Relaxed point defects in SbMg8Cu3O12 (P-31m)

Each is one defect in a periodic cell, named by the atoms that it adds and removes. Nearby atoms may have rearranged, and its site needn't be the most stable one. Unless it was free, the lattice is the bulk crystal's, which may come from another functional.

Sb in place of one O atom (Cu9Mg24O35Sb4, charge +3), loosely relaxed in r2SCAN:
72
Lattice="8.2917 4.7872 0 0 9.5744 0 0 0 10.8345" pbc="T T T"
Sb 2.818 4.695 0.001
Sb 5.593 9.468 0.01
O 7.481 6.193 0.912
O 1.944 3.183 0.993
O 4.563 4.701 0.992
O 1.944 6.21 1.029
O 1.75 9.486 1.034
O 4.725 10.963 1.037
O 7.494 12.805 1.03
O 4.912 7.915 1.154
O 7.279 9.285 1.163
Mg 6.775 7.426 2.109
Mg 1.818 3.21 2.923
Mg 4.602 4.834 2.925
Mg 1.844 6.384 2.951
Mg 1.805 9.639 2.953
Mg 4.593 11.225 2.969
Mg 7.348 12.845 2.95
Mg 4.458 8.112 3.06
Mg 7.35 9.771 3.078
O 5.579 6.493 3.523
O 8.184 7.97 3.529
O 2.733 1.626 3.562
O 5.533 3.257 3.567
O 2.757 4.796 3.575
O 0.027 6.509 3.615
O 2.659 8.013 3.596
O 5.513 9.617 3.616
Sb 7.477 6.164 4.778
Cu 0.44 8.927 5.249
Cu 0.21 3.583 5.45
Cu 2.753 4.795 5.406
Cu 2.727 7.948 5.437
Cu 5.51 9.585 5.445
Cu 2.743 11.134 5.403
Cu 5.563 12.762 5.407
Cu 0.037 6.42 5.458
Cu 5.064 6.507 5.458
O 0.007 9.556 7.071
O 2.771 4.76 7.226
O 2.79 11.117 7.235
O 5.55 12.72 7.239
O 0.046 3.221 7.287
O 0.01 6.371 7.286
O 5.467 6.375 7.294
O 2.755 7.957 7.268
O 5.533 9.558 7.26
Mg 0.942 1.557 7.793
Mg 3.696 3.16 7.83
Mg 6.462 4.758 7.787
Mg 6.459 7.967 7.838
Mg 0.962 4.802 7.91
Mg 3.639 6.349 7.904
Mg 0.907 7.988 7.865
Mg 3.707 9.534 7.901
Mg 6.459 11.132 7.904
O 0.954 1.374 9.738
O 6.628 4.654 9.736
O 3.68 3.203 9.793
O 1.072 4.729 9.836
O 3.66 6.224 9.832
O 0.922 7.981 9.799
O 6.452 7.992 9.796
O 3.849 9.418 9.875
O 6.505 10.953 9.876
Mg 0.129 3.078 10.662
Mg 5.565 6.223 10.661
Mg 0.092 6.323 10.819
Mg 2.771 7.87 10.817
Sb 0.054 9.486 10.777
Mg 2.825 11.078 10.824
Mg 5.578 12.67 10.824

Sb in place of one O atom (Cu9Mg24O35Sb4, charge +5), loosely relaxed in r2SCAN:
72
Lattice="8.2917 4.7872 0 0 9.5744 0 0 0 10.8345" pbc="T T T"
Mg 8.226 7.996 0.015
Mg 8.226 11.152 0.014
O 7.408 6.239 0.95
O 1.873 3.231 0.96
O 4.455 4.79 0.956
O 1.875 6.347 0.957
O 7.117 9.571 1.045
O 7.41 12.909 0.954
O 4.318 8.278 1.182
O 4.32 10.879 1.181
Sb 2.783 9.578 1.946
Mg 1.91 3.182 2.934
Mg 4.669 4.789 2.904
Mg 7.531 6.325 2.935
Mg 1.91 6.393 2.932
Mg 7.53 12.819 2.938
Mg 7.47 9.573 3.016
Mg 4.87 7.914 3.082
Mg 4.871 11.237 3.087
O 2.834 4.788 3.516
O 5.685 6.298 3.531
O 2.881 8.172 3.474
O 2.884 10.977 3.483
O 5.685 12.854 3.535
O 0.089 3.158 3.553
O 0.089 6.411 3.552
O 0.186 9.571 3.638
O 5.616 9.575 3.622
Mg 1.84 9.562 4.645
Cu 2.767 4.789 5.345
Cu 3.199 1.933 5.423
Cu 5.555 3.221 5.373
Cu 7.844 4.788 5.424
Cu 5.557 6.365 5.37
Cu 3.232 7.637 5.421
Cu 8.285 7.957 5.407
Cu 8.285 11.179 5.407
Cu 5.507 9.565 5.451
O 2.724 1.606 7.207
O 5.453 3.173 7.199
O 2.675 4.788 7.163
O 8.188 4.788 7.23
O 5.451 6.404 7.197
O 2.719 7.977 7.196
O 8.213 7.971 7.257
O 5.474 9.573 7.274
O 8.213 11.175 7.257
Mg 6.333 4.788 7.741
Mg 0.857 1.589 7.754
Mg 3.622 3.243 7.787
Mg 0.851 4.785 7.814
Mg 3.618 6.338 7.782
Mg 0.854 7.983 7.752
Mg 3.639 9.576 7.803
Mg 6.375 11.173 7.85
Mg 6.376 7.974 7.852
O 3.61 3.342 9.736
O 6.404 4.786 9.69
O 3.608 6.236 9.731
O 0.859 1.421 9.788
O 0.948 4.788 9.812
O 0.859 8.152 9.788
O 3.668 9.577 9.816
O 6.207 8.015 9.877
O 6.209 11.131 9.876
Mg 2.724 1.778 10.468
Mg 2.725 7.8 10.471
Sb 8.079 4.786 10.634
Mg 5.436 3.282 10.724
Mg 5.435 6.29 10.719
Sb 2.692 4.789 10.808
Sb 5.443 9.574 10.802

Sb in place of one O atom (Cu9Mg24O35Sb4, charge -1), loosely relaxed in r2SCAN:
72
Lattice="8.2917 4.7872 0 0 9.5744 0 0 0 10.8345" pbc="T T T"
Sb 0.012 0.012 0.021
O 1.912 3.325 0.936
O 4.521 4.805 0.926
O 7.268 9.616 0.923
O 7.393 12.849 0.937
O 1.92 6.326 0.958
O 4.623 8.127 0.998
O 1.76 9.534 1.013
O 4.665 11.134 0.952
O 7.44 6.294 1.056
Mg 1.993 3.254 2.876
Mg 4.658 4.84 2.871
Mg 1.869 6.416 2.916
Mg 7.3 9.74 2.854
Mg 4.615 11.231 2.916
Mg 7.362 12.818 2.877
Mg 4.615 8.036 2.951
Mg 1.877 9.585 2.956
Mg 7.408 6.383 3.075
O 0.017 6.494 3.422
O 5.542 3.244 3.491
O 2.866 4.868 3.455
O 5.516 6.425 3.478
O 0.046 9.528 3.498
O 5.487 9.654 3.478
O 2.8 11.186 3.458
O 2.784 7.994 3.553
Sb 0.171 3.586 4.817
Cu 2.697 1.686 5.349
Cu 2.8 4.782 5.337
Cu 0.116 9.169 5.335
Cu 5.61 9.591 5.342
Cu 8.276 11.204 5.334
Cu 5.557 3.239 5.353
Cu 5.352 6.356 5.353
Cu 2.729 7.974 5.4
Cu 7.682 6.5 6.025
O 5.542 3.204 7.217
O 2.76 4.792 7.208
O 8.287 4.793 7.209
O 0 6.385 7.235
O 5.497 6.373 7.244
O 5.535 9.567 7.202
O 2.787 11.17 7.231
O 2.748 7.993 7.257
Mg 3.684 3.209 7.773
Mg 0.896 4.725 7.76
Mg 3.648 6.374 7.804
O 8.259 7.856 7.767
Mg 0.905 7.964 7.829
Mg 3.712 9.583 7.777
Mg 6.446 11.157 7.773
Mg 6.438 4.786 7.854
Mg 6.396 7.991 7.888
Mg 1.02 1.536 7.971
O 3.64 3.318 9.736
O 1.056 4.869 9.748
O 6.376 11.094 9.734
O 6.587 4.843 9.787
O 3.652 6.337 9.759
O 0.863 8.106 9.774
O 6.322 8.069 9.83
O 3.78 9.607 9.755
O 0.932 1.473 9.886
Mg 0.007 3.222 10.689
Mg 5.527 3.219 10.743
Mg 2.779 1.615 10.817
Sb 2.775 4.832 10.754
Mg 0.011 6.406 10.754
Mg 5.533 6.418 10.831
Mg 2.767 8.003 10.791
Sb 5.504 9.606 10.785

Sb in place of one O atom (Cu9Mg24O35Sb4, charge -3), loosely relaxed in r2SCAN:
72
Lattice="8.2917 4.7872 0 0 9.5744 0 0 0 10.8345" pbc="T T T"
Sb 0.016 9.541 0.25
O 7.231 9.422 0.804
O 4.611 8.037 0.944
O 4.566 11.015 0.87
O 1.914 3.268 0.98
O 4.493 4.721 0.979
O 1.902 6.231 1.009
O 7.308 6.552 1.07
O 2.049 9.542 1.062
O 7.031 12.005 1.245
Mg 7.232 10.289 2.527
Mg 4.61 11.398 2.79
Mg 7.383 12.975 2.839
Mg 1.958 3.342 2.912
Mg 4.657 4.942 2.901
Mg 1.918 6.505 2.943
Mg 4.696 8.152 2.889
Mg 7.401 6.537 3.017
Mg 1.956 9.67 2.969
O 5.503 9.833 3.351
O 0.087 0.11 3.5
O 2.828 1.734 3.513
O 5.555 3.368 3.534
O 2.874 4.933 3.49
O 5.525 6.516 3.505
O 0.117 6.733 3.551
O 2.873 8.072 3.572
Sb 8.263 8.655 4.656
Cu 5.646 9.691 5.219
Cu 0.13 9.272 5.346
Cu 2.688 1.725 5.385
Cu 5.552 3.298 5.373
Cu 2.721 4.767 5.356
Cu 5.51 6.387 5.372
Cu 0.081 6.549 5.407
Cu 2.754 7.974 5.405
Cu 7.977 6.692 5.942
O 5.539 9.553 7.089
O 5.546 3.202 7.223
O 2.757 4.752 7.227
O 5.498 6.329 7.243
O 0.033 9.541 7.242
O 0.019 6.362 7.288
O 2.753 7.944 7.256
O 2.776 11.148 7.258
O 8.288 7.785 7.722
Mg 3.73 9.543 7.72
Mg 6.44 11.133 7.717
Mg 3.695 3.183 7.81
Mg 0.898 4.678 7.775
Mg 3.66 6.331 7.831
Mg 6.409 7.966 7.781
Mg 6.472 4.773 7.907
Mg 0.925 7.93 7.921
Mg 1.023 1.462 8.073
O 6.316 10.983 9.635
O 6.233 7.993 9.692
O 3.757 9.512 9.663
O 3.603 3.248 9.752
O 6.476 4.715 9.835
O 1.048 4.771 9.757
O 3.623 6.25 9.776
O 0.884 7.952 9.843
O 0.897 1.405 9.964
Mg 8.244 7.917 10.735
Sb 5.465 9.509 10.711
Mg 8.241 11.1 10.723
Sb 2.761 4.757 10.786
Mg 5.548 6.349 10.807
Mg 2.741 7.955 10.803
Mg 2.759 11.102 10.823
Mg 5.552 12.652 10.79

Sb in place of one O atom (Cu9Mg24O35Sb4, charge +2, atomic moments summing to 0.8 μB), loosely relaxed in r2SCAN:
72
Lattice="8.2917 4.7872 0 0 9.5744 0 0 0 10.8345" pbc="T T T"
O 1.899 3.291 1.001
O 4.488 4.789 1.009
O 1.886 6.305 0.961
O 7.433 6.255 1.044
O 4.65 8.083 1.015
O 1.716 9.551 0.991
O 7.256 9.592 1.015
O 4.65 11.081 1.026
O 7.438 12.866 0.996
Mg 1.838 3.205 2.935
Mg 1.891 6.295 2.873
Mg 7.21 6.636 2.879
Mg 4.606 8.02 2.945
Mg 2.022 9.55 2.854
Mg 7.344 9.637 2.943
Mg 7.264 12.693 2.874
Mg 4.572 4.798 2.955
Mg 4.586 11.194 2.97
O 2.732 1.595 3.545
O 5.454 6.411 3.547
O 8.29 8.069 3.525
O 5.504 3.213 3.565
O 2.758 4.757 3.588
O 0.042 6.411 3.585
O 2.776 7.906 3.563
O 5.516 9.606 3.577
Cu 0.813 8.082 4.579
Sb 0.009 0.609 5.313
Cu 2.618 1.562 5.415
Cu 5.529 3.217 5.413
Cu 0.01 3.392 5.418
Cu 2.731 4.791 5.414
Cu 5.489 6.422 5.416
Cu 3.022 7.906 5.439
Cu 5.543 9.579 5.409
Cu 8.174 10.889 5.464
O 5.526 3.213 7.249
O 2.757 4.802 7.235
O 5.513 9.602 7.23
O 2.741 1.603 7.268
O 8.246 4.864 7.262
O 5.525 6.416 7.264
O 2.788 7.992 7.262
O 8.278 8.039 7.286
O 8.265 11.176 7.283
Mg 3.675 3.209 7.826
Mg 0.916 8.004 7.789
Mg 0.927 1.686 7.935
Mg 0.935 4.82 7.874
Mg 6.392 4.811 7.89
Mg 3.682 6.381 7.851
Mg 6.431 8.022 7.867
Mg 3.69 9.595 7.865
Mg 6.422 11.184 7.868
O 0.848 8.099 9.748
O 0.859 1.526 9.838
O 3.629 3.287 9.78
O 1.024 4.783 9.804
O 6.542 4.801 9.813
O 3.637 6.287 9.79
O 6.39 8.076 9.821
O 3.785 9.59 9.809
O 6.378 11.094 9.809
Mg 2.767 1.615 10.811
Mg 0 3.214 10.821
Mg 5.505 3.197 10.807
Sb 2.766 4.784 10.802
Sb 8.285 4.788 10.788
Mg 5.506 6.386 10.808
Mg 2.763 7.973 10.766
Sb 5.522 9.586 10.822
Mg 8.29 11.172 10.771

Sb in place of one O atom (Cu9Mg24O35Sb4, charge +4, atomic moments summing to 0.7 μB), loosely relaxed in r2SCAN:
72
Lattice="8.2917 4.7872 0 0 9.5744 0 0 0 10.8345" pbc="T T T"
O 1.885 3.236 0.963
O 4.464 4.788 0.974
O 1.889 6.343 0.965
O 7.307 6.342 0.967
O 7.12 9.578 1.011
O 7.315 12.811 0.971
O 4.341 8.262 1.167
O 4.328 10.888 1.165
Sb 2.807 9.571 1.911
Mg 1.901 3.184 2.929
Mg 4.665 4.788 2.919
Mg 7.489 6.349 2.92
Mg 1.902 6.386 2.932
Mg 7.489 12.795 2.924
Mg 7.456 9.575 2.972
Mg 4.849 7.906 3.086
Mg 4.846 11.243 3.086
O 0.076 3.171 3.534
O 2.826 4.783 3.524
O 0.078 6.4 3.54
O 2.874 8.122 3.516
O 2.872 11.015 3.512
O 5.657 3.273 3.578
O 5.658 6.3 3.578
O 0.127 9.571 3.599
O 5.607 9.575 3.598
Mg 1.798 9.563 4.553
Cu 3.126 1.909 5.437
Cu 0 3.191 5.382
Cu 5.553 3.238 5.415
Cu 2.766 4.786 5.352
Cu 7.836 4.788 5.403
Cu 5.555 6.347 5.414
Cu 3.139 7.654 5.44
Cu 5.526 9.571 5.43
Cu 8.29 11.163 5.39
O 2.743 1.623 7.236
O 5.488 3.196 7.24
O 2.696 4.786 7.17
O 8.226 4.787 7.193
O 5.487 6.381 7.24
O 2.739 7.951 7.236
O 8.225 7.986 7.224
O 8.223 11.162 7.232
O 5.474 9.574 7.251
Mg 0.858 1.601 7.756
Mg 3.653 3.25 7.802
Mg 0.87 4.786 7.816
Mg 6.403 4.788 7.818
Mg 3.652 6.323 7.801
Mg 0.857 7.972 7.761
Mg 6.391 7.981 7.834
Mg 3.641 9.573 7.802
Mg 6.388 11.167 7.836
O 0.829 1.525 9.745
O 3.635 3.349 9.745
O 3.638 6.227 9.743
O 0.833 8.06 9.75
O 0.972 4.792 9.805
O 6.515 4.787 9.753
O 6.196 8.04 9.832
O 3.645 9.574 9.814
O 6.188 11.113 9.834
Mg 2.692 1.795 10.434
Mg 2.696 7.781 10.433
Mg 5.493 3.294 10.727
Mg 5.494 6.286 10.729
Sb 2.711 4.79 10.818
Sb 8.192 4.792 10.781
Mg 8.221 7.981 10.82
Sb 5.44 9.574 10.786
Mg 8.224 11.173 10.822

Sb in place of one O atom (Cu9Mg24O35Sb4, charge -2, atomic moments summing to 0.8 μB), loosely relaxed in r2SCAN:
72
Lattice="8.2917 4.7872 0 0 9.5744 0 0 0 10.8345" pbc="T T T"
Sb 0.016 9.539 0.254
O 7.235 9.419 0.807
O 4.612 8.033 0.946
O 4.571 10.993 0.896
O 1.906 3.254 0.964
O 4.476 4.713 0.997
O 1.893 6.215 1.012
O 7.302 6.561 1.082
O 2.053 9.536 1.065
O 7.037 12.007 1.245
Mg 7.255 10.35 2.477
Mg 4.615 11.381 2.812
Mg 7.375 13.002 2.836
Mg 1.943 3.326 2.867
Mg 4.635 4.938 2.915
Mg 1.916 6.523 2.934
Mg 4.7 8.153 2.878
Mg 7.394 6.524 3.011
Mg 1.949 9.663 2.964
O 5.569 9.815 3.373
O 0.089 0.127 3.521
O 2.814 1.737 3.53
O 5.545 3.366 3.547
O 2.83 4.916 3.514
O 5.521 6.52 3.525
O 0.119 6.761 3.558
O 2.888 8.078 3.58
Sb 8.261 8.671 4.625
Cu 5.7 9.671 5.219
Cu 2.716 1.691 5.386
Cu 5.559 3.295 5.38
Cu 2.688 4.756 5.353
Cu 5.502 6.393 5.377
Cu 0.082 6.6 5.411
Cu 2.76 7.982 5.408
Cu 0.131 9.304 5.356
Cu 7.942 6.722 5.92
O 5.551 9.55 7.072
O 5.543 3.202 7.221
O 2.747 4.746 7.203
O 5.501 6.326 7.23
O 0.032 9.546 7.235
O 2.781 11.141 7.242
O 0.019 6.373 7.282
O 2.761 7.941 7.252
O 0 3.002 7.676
Mg 3.738 9.538 7.731
Mg 6.442 11.139 7.73
Mg 3.694 3.179 7.814
Mg 0.891 4.691 7.791
Mg 3.66 6.326 7.837
Mg 6.409 7.96 7.799
Mg 6.474 4.769 7.919
Mg 0.931 7.939 7.922
Mg 1.023 1.467 8.066
O 6.312 10.977 9.643
O 6.24 7.983 9.698
O 3.763 9.512 9.668
O 3.605 3.242 9.752
O 6.472 4.71 9.845
O 1.051 4.768 9.752
O 3.622 6.239 9.776
O 0.882 7.955 9.842
O 0.89 1.404 9.954
Mg 8.244 7.914 10.729
Sb 5.468 9.499 10.711
Mg 8.242 11.099 10.7
Sb 2.759 4.748 10.784
Mg 5.543 6.341 10.816
Mg 2.74 7.947 10.804
Mg 2.76 11.094 10.817
Mg 5.544 12.647 10.797

Sb in place of one Cu atom (Cu8Mg24O36Sb4, charge +2), loosely relaxed in r2SCAN:
72
Lattice="8.2917 4.7872 0 0 9.5744 0 0 0 10.8345" pbc="T T T"
Mg 0.001 3.188 0
Sb 2.784 4.797 0.002
Mg 0 6.389 0.002
Mg 5.525 6.378 0.001
Mg 2.765 7.978 -0.001
Mg 5.529 12.762 0.002
O 1.927 3.27 0.971
O 4.504 4.796 1.043
O 1.928 6.296 1.038
O 7.401 6.268 0.974
O 4.642 8.09 1.035
O 1.726 9.546 1.033
O 7.262 9.604 0.967
O 4.65 11.07 1.04
O 7.432 12.849 1.043
Mg 1.895 3.185 2.859
Mg 7.346 6.348 2.868
Mg 7.353 9.621 2.855
Mg 4.599 4.784 2.989
Mg 1.86 6.386 2.967
Mg 4.61 7.988 2.966
Mg 1.835 9.571 2.966
Mg 4.61 11.149 2.989
Mg 7.378 12.776 2.989
O 0.004 3.195 3.335
O 2.747 1.604 3.585
O 2.741 4.766 3.604
O 8.285 4.819 3.603
O 0.008 6.364 3.586
O 5.544 6.389 3.587
O 2.77 7.986 3.592
O 5.569 9.559 3.602
O 5.527 12.756 3.588
Cu 2.632 1.671 5.417
Sb 0.034 3.268 5.418
Cu 2.627 4.705 5.418
Cu 8.29 4.94 5.417
Cu 0.002 6.241 5.418
Cu 5.641 6.442 5.418
Cu 2.775 8.003 5.419
Cu 5.696 9.478 5.417
Cu 5.519 12.738 5.417
O 0.002 0.029 7.231
O 2.744 1.608 7.249
O 2.731 4.778 7.233
O 0.003 6.363 7.25
O 5.544 6.381 7.248
O 2.766 7.983 7.247
O 5.56 9.544 7.232
O 5.524 12.754 7.243
O 0.003 3.195 7.5
Mg 3.681 6.373 7.849
Mg 0.916 7.99 7.849
Mg 3.702 9.58 7.842
Mg 3.685 3.198 7.87
Mg 6.453 4.769 7.868
Mg 6.441 11.16 7.869
Mg 0.944 1.554 7.967
Mg 0.943 4.833 7.987
Mg 6.404 7.964 7.97
O 3.652 3.306 9.801
O 6.563 4.756 9.801
O 3.643 6.287 9.794
O 0.861 8.059 9.795
O 3.792 9.584 9.791
O 6.37 11.082 9.799
O 0.891 1.482 9.86
O 1.034 4.819 9.872
O 6.367 8.055 9.862
Sb 0 9.552 10.831
Sb 5.512 9.582 10.833
Mg 2.769 11.165 10.832

Sb in place of one Cu atom (Cu8Mg24O36Sb4, charge +1, atomic moments summing to 0.8 μB), loosely relaxed in r2SCAN:
72
Lattice="8.2917 4.7872 0 0 9.5744 0 0 0 10.8345" pbc="T T T"
Mg 0 3.189 0.001
Sb 2.783 4.796 0.007
Mg -0.001 6.389 0.004
Mg 5.525 6.38 0.001
Mg 2.767 7.977 0.004
Sb 0 9.554 0
O 1.932 3.267 0.971
O 4.507 4.796 1.041
O 1.931 6.297 1.04
O 7.397 6.266 0.975
O 4.643 8.091 1.037
O 1.728 9.544 1.035
O 7.256 9.608 0.974
O 4.652 11.075 1.033
O 7.427 12.848 1.037
Mg 1.893 3.171 2.869
Mg 7.358 6.348 2.881
Mg 7.354 9.616 2.879
Mg 4.597 4.79 2.994
Mg 1.853 6.378 2.977
Mg 4.612 7.992 2.976
Mg 1.835 9.562 2.976
Mg 4.612 11.153 2.992
Mg 7.377 12.776 2.992
O 0.006 3.195 3.293
O 5.524 3.19 3.578
O 2.743 4.76 3.597
O 8.285 4.806 3.587
O 0.005 6.376 3.568
O 5.546 6.391 3.578
O 2.771 7.973 3.586
O 5.556 9.567 3.585
O 2.758 11.163 3.564
Cu 2.641 1.65 5.416
Sb 0.074 3.246 5.417
Cu 2.625 4.7 5.419
Cu 8.29 4.925 5.416
Cu 0.001 6.238 5.42
Cu 5.642 6.449 5.418
Cu 2.776 7.986 5.42
Cu 5.677 9.5 5.416
Cu 5.516 12.753 5.415
O 0.003 0.021 7.246
O 5.519 3.192 7.249
O 2.73 4.779 7.243
O 5.546 9.557 7.246
O 2.754 1.599 7.268
O 5.544 6.389 7.259
O 2.768 7.975 7.257
O 8.29 11.167 7.271
O 0.002 3.202 7.541
Mg 3.684 6.37 7.843
Mg 0.916 7.993 7.845
Mg 3.7 9.577 7.839
Mg 0.941 1.561 7.945
Mg 3.68 3.194 7.86
Mg 6.458 4.776 7.858
Mg 6.437 11.166 7.858
Mg 0.932 4.84 7.976
Mg 6.409 7.981 7.957
O 3.652 3.31 9.799
O 6.563 4.758 9.798
O 3.643 6.286 9.796
O 0.866 8.059 9.801
O 3.786 9.58 9.797
O 6.368 11.086 9.798
O 0.893 1.478 9.855
O 1.035 4.824 9.872
O 6.364 8.054 9.861
Sb 5.513 9.582 10.826
Mg 2.768 11.164 10.83
Mg 5.529 12.764 10.831

Sb in place of one Mg atom (Cu9Mg23O36Sb4, charge +3), loosely relaxed in r2SCAN:
72
Lattice="8.2917 4.7872 0 0 9.5744 0 0 0 10.8345" pbc="T T T"
Mg 5.528 3.193 0.049
Mg 5.462 6.346 0.001
Mg 2.829 11.135 -0.001
Mg 8.29 11.247 -0.001
O 1.735 3.273 1.024
O 1.857 6.25 0.96
O 7.498 6.434 1.023
O 4.71 8.059 0.962
O 7.351 9.439 1.021
O 1.722 9.628 0.961
O 4.482 4.78 1.051
O 4.676 11.068 1.052
O 7.425 12.88 1.052
Mg 1.845 6.378 2.98
Mg 4.616 7.985 2.981
Mg 1.838 9.581 2.981
Mg 1.845 3.189 3.089
Mg 4.596 4.78 3.052
Mg 7.368 6.387 3.089
Mg 7.377 9.58 3.088
Mg 4.623 11.167 3.053
Mg 7.37 12.784 3.053
O 2.766 7.981 3.497
O 0.012 0.012 3.571
O 0.002 3.194 3.567
O 5.53 3.194 3.608
O 2.753 4.793 3.571
O 0.008 6.394 3.554
O 5.519 6.386 3.554
O 5.535 9.564 3.571
O 2.771 11.163 3.553
Cu 0 0.003 5.417
Cu -0.001 3.192 5.417
Cu 2.762 4.786 5.417
Cu 0 6.401 5.417
Cu 5.513 6.374 5.417
Cu 2.764 7.979 5.363
Cu 5.531 9.573 5.417
Cu 2.778 11.163 5.416
Cu 5.528 3.192 5.469
O 2.761 7.977 7.224
O 5.526 3.191 7.334
O 2.758 4.773 7.262
O 8.28 4.796 7.262
O 5.521 6.373 7.28
O 8.289 7.978 7.267
O 5.539 9.576 7.262
O 2.773 11.169 7.279
O 8.284 11.178 7.28
Mg 0.924 1.596 7.744
Mg 0.916 4.789 7.745
Mg 6.446 7.973 7.746
Mg 3.668 6.376 7.782
Mg 0.922 7.993 7.781
Mg 3.695 9.563 7.78
Mg 3.676 3.193 7.851
Mg 6.453 4.79 7.852
Mg 6.447 11.161 7.851
O 0.798 1.646 9.809
O 0.942 4.654 9.811
O 3.614 6.281 9.783
O 0.866 8.092 9.783
O 6.557 8.065 9.812
O 3.808 9.566 9.782
O 3.582 3.268 9.87
O 6.568 4.842 9.87
O 6.432 11.044 9.87
Sb 0.003 3.19 10.831
Sb 2.814 4.811 10.831
Mg 2.763 7.979 10.783
Sb 5.479 9.604 10.831
Sb 8.289 14.307 10.833

One Mg vacancy (Cu21Mg55O84Sb7, charge -2), relaxed in r2SCAN:
167
Lattice="-5.5278 0 10.8345 -8.2917 -4.7872 -10.8345 -2.7639 -14.3617 0" pbc="T T T"
O -9.323 -9.582 -9.809
Mg -11.964 -17.564 -7.875
Mg -9.204 -15.939 -7.866
Mg -9.223 -9.574 -7.856
Mg -9.209 -6.367 -7.884
Mg -9.201 -12.773 -7.826
Mg -6.465 -4.791 -7.833
O -11.053 -15.957 -7.281
O -8.287 -11.158 -7.251
O -8.3 -7.974 -7.269
O -8.279 -14.356 -7.216
O -11.05 -12.773 -7.248
O -8.296 -4.796 -7.219
Cu -11.047 -15.954 -5.431
Cu -8.275 -14.355 -5.393
Cu -11.064 -12.769 -5.401
Cu -8.281 -11.157 -5.401
Cu -11.058 -9.582 -5.418
Cu -5.54 -9.576 -5.433
Cu -8.299 -7.981 -5.416
Cu -11.058 -6.383 -5.419
Cu -5.532 -6.384 -5.416
Cu -8.312 -4.793 -5.395
Cu -5.529 -3.19 -5.406
O -13.823 -17.542 -3.576
O -11.042 -15.955 -3.58
O -13.812 -14.356 -3.596
O -8.277 -14.352 -3.563
O -11.06 -12.763 -3.551
O -5.515 -12.773 -3.591
O -11.056 -9.577 -3.582
O -5.54 -9.573 -3.611
O -8.296 -7.984 -3.563
O -11.06 -6.383 -3.563
O -5.538 -6.377 -3.569
O -8.311 -4.784 -3.565
O -5.527 -3.194 -3.554
O -2.765 -1.613 -3.584
O -8.286 -11.168 -3.549
Mg -7.368 -15.952 -2.978
Mg -12.895 -15.944 -2.998
Mg -10.121 -14.359 -2.984
Mg -7.348 -12.761 -2.963
Mg -10.135 -11.165 -2.97
Mg -4.614 -11.157 -2.969
Mg -12.894 -9.581 -2.975
Mg -10.142 -7.984 -2.974
Mg -4.618 -7.99 -3.002
Mg -7.384 -6.377 -2.981
Mg -10.153 -4.776 -2.961
Mg -4.596 -4.792 -2.98
Mg -7.378 -3.197 -2.979
Mg -12.908 -12.778 -2.945
Mg -7.357 -9.573 -2.948
O -15.586 -17.894 -1.091
O -12.901 -15.834 -1.062
O -4.494 -14.425 -1.073
O -4.936 -11.068 -1.091
O -4.711 -8.045 -1.067
O -7.42 -15.877 -1.029
O -10.002 -14.363 -1.037
O -7.43 -12.866 -1.019
O -12.882 -12.821 -0.999
O -10.178 -11.068 -1.017
O -12.788 -9.589 -1.021
O -7.331 -9.53 -1.003
O -10.203 -8.07 -1.019
O -12.956 -6.373 -1.007
O -7.436 -6.272 -1.035
O -10.019 -4.795 -1.016
O -4.505 -4.785 -1.03
O -7.416 -3.282 -1.028
O -1.907 -3.31 -1.042
Mg -13.878 -17.52 -0.002
Mg -11.064 -15.944 -0.01
Sb -13.797 -14.353 0.002
Sb -8.281 -14.363 -0.006
Mg -11.04 -12.763 0.002
Mg -5.469 -12.733 -0.004
Mg -13.816 -11.196 0.011
Mg -8.272 -11.156 0.008
Sb -11.057 -9.576 0.009
Sb -5.546 -9.562 -0.002
Mg -13.823 -7.996 0
Mg -8.303 -7.97 0.003
Mg -2.763 -8.047 0.001
Mg -11.079 -6.376 0.009
Mg -5.536 -6.401 -0.012
Sb -8.296 -4.782 -0.002
Sb -2.768 -4.797 -0.003
Mg -5.527 -3.194 -0.007
Mg -2.744 -1.597 -0.014
O -9.153 -15.87 1.015
O -6.563 -14.383 1.012
O -12.013 -14.324 1.003
O -9.15 -12.859 1.02
O -11.912 -11.067 1.038
O -9.337 -9.569 1.038
O -11.923 -8.089 1.036
O -6.462 -8.031 1
O -9.164 -6.287 1.025
O -3.639 -6.272 1.02
O -6.556 -4.785 1.021
O -9.139 -3.288 1.018
O -3.632 -3.289 1.02
O -0.868 -1.585 1.002
O -14.407 -15.858 1.091
O -3.763 -13.106 1.083
O -14.635 -12.837 1.071
O -6.44 -11.045 1.061
O -3.936 -9.34 1.084
O -12.093 -4.846 1.065
Mg -11.991 -14.368 2.947
Mg -6.437 -7.988 2.945
Mg -9.208 -15.953 2.966
Mg -6.432 -14.354 2.957
Mg -9.205 -12.775 2.97
Mg -11.973 -11.169 2.983
Mg -6.448 -11.157 2.997
Mg -9.217 -9.574 2.984
Mg -3.699 -9.577 2.961
Mg -11.979 -7.984 2.983
Mg -9.208 -6.377 2.976
Mg -3.681 -6.398 2.968
Mg -6.458 -4.79 2.975
Mg -9.229 -3.191 2.964
Mg -3.678 -3.201 2.974
O -11.055 -15.959 3.549
O -11.053 -12.775 3.549
O -13.828 -17.556 3.584
O -8.276 -14.366 3.554
O -5.524 -12.757 3.57
O -8.3 -11.174 3.576
O -11.057 -9.575 3.574
O -5.534 -9.567 3.597
O -8.283 -7.976 3.554
O -11.051 -6.389 3.571
O -5.528 -6.385 3.562
O -8.297 -4.779 3.577
O -2.77 -4.798 3.582
O -5.527 -3.193 3.559
O -2.761 -1.598 3.561
Cu -11.061 -15.969 5.4
Cu -8.275 -14.375 5.386
Cu -11.047 -12.774 5.399
Cu -5.527 -12.757 5.414
Cu -8.296 -11.172 5.427
Cu -5.529 -9.561 5.418
Cu -8.284 -7.988 5.404
Cu -5.525 -6.395 5.416
Cu -8.29 -4.79 5.411
Cu -5.523 -3.19 5.413
O -8.287 -14.376 7.21
O -8.299 -7.993 7.25
O -8.287 -4.807 7.245
O -8.293 -11.173 7.276
O -5.529 -6.391 7.272
O -5.522 -3.194 7.266
Mg -10.118 -14.373 7.824
Mg -7.371 -3.211 7.844
Mg -7.384 -12.782 7.866
Mg -7.355 -9.583 7.876
Mg -7.376 -6.405 7.865
Mg -4.612 -1.585 7.879
O -7.117 -9.343 9.753
O -7.424 -6.28 9.813
Sb -5.53 -0.026 10.831
